Relaxed structures: In2Se3-oct on In2Se3-tet

In the stack, the two sheets are strained by up to about 3% to share a cell.

The stack (28 In and 42 Se atoms), relaxed in r2SCAN+rVV10:
70
Lattice="10.6701 0 0 -5.335 9.2406 0 0 0 30.9649" pbc="T T F"
Se 0 0 6.998
Se 6.859 1.32 6.997
Se 3.048 2.64 6.997
Se -0.762 3.961 6.998
Se 6.097 5.28 6.997
Se 2.286 6.6 6.998
Se -1.524 7.921 6.998
In 2.287 0.44 8.315
In 9.145 1.761 8.315
In 5.335 3.08 8.315
In 1.524 4.4 8.315
In -2.287 5.72 8.315
In 4.573 7.04 8.315
In 0.763 8.361 8.315
Se 4.572 0.883 9.992
Se 0.762 2.202 9.992
Se 7.622 3.518 9.993
Se 3.812 4.84 9.993
Se 0 6.16 9.996
Se -3.809 7.48 9.989
Se 3.045 8.8 9.99
In 4.574 0.884 12.507
In 0.762 2.208 12.505
In 7.624 3.517 12.508
In 3.81 4.84 12.508
In 0.001 6.159 12.512
In -3.806 7.477 12.502
In 3.039 8.798 12.504
Se 3.044 2.644 13.748
Se 6.107 5.279 13.741
Se 2.29 6.594 13.75
Se -1.521 7.931 13.742
Se 5.329 9.237 13.716
Se 6.856 1.317 13.752
Se -0.767 3.961 13.753
Se 0.317 0.174 17.247
Se 4.127 1.484 17.214
Se 7.934 2.815 17.21
Se 1.078 4.132 17.209
Se 4.87 5.453 17.222
Se -1.982 6.759 17.222
Se 1.832 8.1 17.214
In 6.411 1.054 18.533
In -0.452 2.38 18.539
In 3.357 3.688 18.535
In 7.168 5.01 18.536
In 0.313 6.331 18.534
In 4.116 7.65 18.544
In -2.73 8.971 18.544
Se 8.693 0.61 20.216
Se 1.835 1.931 20.216
Se 5.646 3.25 20.213
Se -1.213 4.57 20.216
Se 2.595 5.89 20.216
Se 6.408 7.209 20.217
Se -0.452 8.529 20.215
In 8.694 0.608 22.73
In 1.836 1.93 22.73
In 5.646 3.248 22.729
In -1.212 4.568 22.73
In 2.596 5.889 22.731
In 6.408 7.208 22.73
In -0.452 8.527 22.73
Se 0.309 0.17 23.967
Se 4.12 1.489 23.967
Se 7.93 2.81 23.967
Se 1.071 4.13 23.969
Se 4.881 5.449 23.967
Se -1.978 6.769 23.968
Se 1.833 8.09 23.968
